Relaxed surfaces of Fe4AlSi3 (P4/mmm)

Miller indices refer to the conventional cell with roughly a = 3.9 Å, c = 5.6 Å. A slab's termination, or an adsorbate's site, needn't be the most stable one. Unless it was free, the lattice is the bulk crystal's, which may come from another functional.

A (100) slab (3 Al, 12 Fe and 9 Si atoms), relaxed in r2SCAN with the first 8 atoms held:
24
Lattice="3.883 0 0 0 5.5054 0 0 0 23.8475" pbc="T T F"
Al 0 0 10.953
Fe 1.942 1.418 10.953
Si 0 2.753 10.953
Fe 1.942 4.087 10.953
Si 1.942 0 12.895
Fe 0 1.418 12.895
Si 1.942 2.753 12.895
Fe 0 4.087 12.895
Al 0 0 6.915
Si 0 2.753 7.048
Fe 1.942 1.443 7.129
Fe 1.942 4.063 7.129
Si 1.942 0 8.983
Fe 0 1.407 9.023
Si 1.942 2.753 9.028
Fe 0 4.098 9.023
Fe 1.942 1.421 14.815
Fe 1.942 4.084 14.815
Al 0 0 14.851
Si 0 2.753 14.865
Si 1.942 0 16.735
Fe 0 1.404 16.792
Si 1.942 2.753 16.809
Fe 0 4.102 16.792

A (112) slab (6 Al, 24 Fe and 18 Si atoms), relaxed in r2SCAN:
48
Lattice="5.4914 0 0 0 7.7759 0 0 0 23.9187" pbc="T T F"
Al 0 3.931 6.939
Si 2.746 0.052 7.122
Fe 1.353 1.911 7.096
Fe 4.138 1.911 7.096
Si 2.746 3.86 7.109
Fe 1.428 5.891 7.144
Fe 4.063 5.891 7.144
Si 0 7.757 7.098
Si 0 1.954 9.021
Al 2.746 1.966 9.036
Si 2.746 5.847 9.046
Si 0 5.857 9.009
Fe 1.356 3.935 9.073
Fe 4.135 3.935 9.073
Fe 1.374 7.764 9.053
Fe 4.118 7.764 9.053
Al 0 0.021 11.001
Si 2.746 0.023 10.994
Fe 1.371 1.997 11.016
Fe 4.12 1.997 11.016
Si 0 3.906 10.992
Si 2.746 3.906 10.977
Fe 1.37 5.818 10.954
Fe 4.121 5.818 10.954
Si 0 1.97 12.942
Si 2.746 1.971 12.927
Fe 1.374 3.88 12.903
Fe 4.117 3.88 12.903
Si 0 5.853 12.925
Al 2.746 5.855 12.918
Fe 1.375 0.058 12.965
Fe 4.116 0.058 12.965
Fe 1.39 1.942 14.846
Fe 4.102 1.942 14.846
Si 0 0.03 14.873
Si 2.746 0.02 14.91
Al 0 3.911 14.882
Si 2.746 3.923 14.898
Fe 1.372 5.888 14.866
Fe 4.119 5.888 14.866
Si 0 2.017 16.81
Fe 1.392 3.966 16.823
Fe 4.099 3.966 16.823
Si 0 5.824 16.797
Si 2.746 5.896 16.821
Fe 1.317 7.762 16.775
Fe 4.174 7.762 16.775
Al 2.746 1.946 16.98

A (101) slab (4 Al, 16 Fe and 12 Si atoms), relaxed in r2SCAN with the first 10 atoms held:
32
Lattice="3.883 0 0 0 6.737 0 0 0 26.7846" pbc="T T F"
Fe 1.942 1.102 11.782
Fe 0 4.539 11.83
Al 0 2.261 12.599
Si 1.942 5.629 12.599
Fe 1.942 3.42 13.416
Fe 0 6.72 13.368
Si 1.942 1.142 14.186
Si 0 4.51 14.186
Fe 0 2.301 15.003
Fe 1.942 5.601 14.955
Fe 1.942 1.136 7.29
Si 0 2.317 7.777
Si 1.942 5.631 7.925
Fe 0 0.09 8.629
Fe 1.942 3.335 8.591
Al 0 4.521 9.324
Si 1.942 1.113 9.505
Fe 0 2.243 10.203
Fe 1.942 5.638 10.256
Si 0 0.006 11.003
Si 1.942 3.387 11.003
Al 0 0.017 15.773
Si 1.942 3.401 15.794
Fe 1.942 1.168 16.569
Fe 0 4.498 16.564
Si 0 2.296 17.286
Si 1.942 5.615 17.394
Fe 0 0.067 18.178
Fe 1.942 3.313 18.155
Si 1.942 1.023 19.02
Al 0 4.564 19.042
Fe 0 2.147 19.494

A (113) slab (14 Al, 56 Fe and 42 Si atoms), relaxed in r2SCAN:
112
Lattice="5.4914 0 0 0 19.8151 0 0 0 24.8201" pbc="T T F"
Al 0 0.157 7.029
Si 2.746 0.245 7.188
Fe 1.39 2.023 7.495
Fe 4.101 2.023 7.495
Fe 1.357 11.77 7.657
Fe 4.135 11.77 7.657
Si 0 3.873 7.819
Si 2.746 3.894 7.846
Si 2.746 13.639 7.891
Si 0 13.663 7.928
Fe 1.363 5.724 8.201
Fe 4.128 5.724 8.201
Fe 1.379 15.507 8.214
Fe 4.112 15.507 8.214
Al 2.746 17.478 8.4
Al 0 7.725 8.453
Si 2.746 7.617 8.61
Si 0 17.413 8.576
Fe 1.356 19.423 8.93
Fe 4.135 19.423 8.93
Fe 1.452 9.617 8.995
Fe 4.039 9.617 8.995
Si 0 1.574 9.32
Si 2.746 1.567 9.342
Si 0 11.435 9.449
Si 2.746 11.497 9.46
Fe 1.376 3.436 9.732
Fe 4.116 3.436 9.732
Fe 1.368 13.313 9.811
Fe 4.123 13.313 9.811
Si 0 5.361 10.092
Al 2.746 5.367 10.118
Al 0 15.243 10.149
Si 2.746 15.233 10.123
Fe 1.356 7.285 10.529
Fe 4.135 7.285 10.529
Fe 1.387 17.174 10.504
Fe 4.104 17.174 10.504
Si 0 9.158 10.836
Si 0 19.035 10.843
Si 2.746 19.043 10.828
Si 2.746 9.14 10.889
Fe 1.369 1.116 11.172
Fe 4.122 1.116 11.172
Fe 1.373 11.027 11.286
Fe 4.119 11.027 11.286
Al 0 3.069 11.623
Si 2.746 3.079 11.62
Si 0 12.972 11.707
Al 2.746 12.969 11.72
Fe 1.37 5 12.065
Fe 4.122 5 12.065
Fe 1.374 14.907 12.101
Fe 4.117 14.907 12.101
Si 0 6.872 12.41
Si 2.746 6.872 12.41
Si 0 16.779 12.41
Si 2.746 16.779 12.41
Fe 1.374 18.652 12.719
Fe 4.117 18.652 12.719
Fe 1.37 8.743 12.755
Fe 4.122 8.743 12.755
Si 0 0.772 13.114
Al 2.746 0.774 13.1
Al 0 10.674 13.197
Si 2.746 10.665 13.2
Fe 1.373 2.716 13.534
Fe 4.119 2.716 13.534
Fe 1.369 12.628 13.648
Fe 4.122 12.628 13.648
Si 2.746 4.603 13.931
Si 0 4.585 13.984
Si 0 14.524 13.977
Si 2.746 14.515 13.992
Fe 1.356 6.459 14.291
Fe 4.135 6.459 14.291
Fe 1.387 16.384 14.316
Fe 4.104 16.384 14.316
Si 0 8.383 14.729
Al 2.746 8.376 14.702
Al 0 18.315 14.671
Si 2.746 18.326 14.697
Fe 1.368 0.43 15.009
Fe 4.123 0.43 15.009
Fe 1.376 10.307 15.088
Fe 4.116 10.307 15.088
Si 2.746 2.247 15.36
Si 0 2.309 15.371
Si 0 12.169 15.5
Si 2.746 12.176 15.478
Fe 1.452 4.126 15.825
Fe 4.039 4.126 15.825
Fe 1.356 14.136 15.89
Fe 4.135 14.136 15.89
Si 2.746 6.126 16.21
Si 0 16.145 16.244
Al 0 6.018 16.367
Al 2.746 16.08 16.42
Fe 1.363 8.02 16.619
Fe 4.128 8.02 16.619
Fe 1.379 18.051 16.606
Fe 4.112 18.051 16.606
Si 0 0.08 16.892
Si 2.746 0.104 16.929
Si 2.746 9.849 16.974
Si 0 9.87 17.002
Fe 1.357 1.974 17.163
Fe 4.135 1.974 17.163
Fe 1.39 11.72 17.325
Fe 4.101 11.72 17.325
Si 2.746 13.498 17.632
Al 0 13.586 17.791
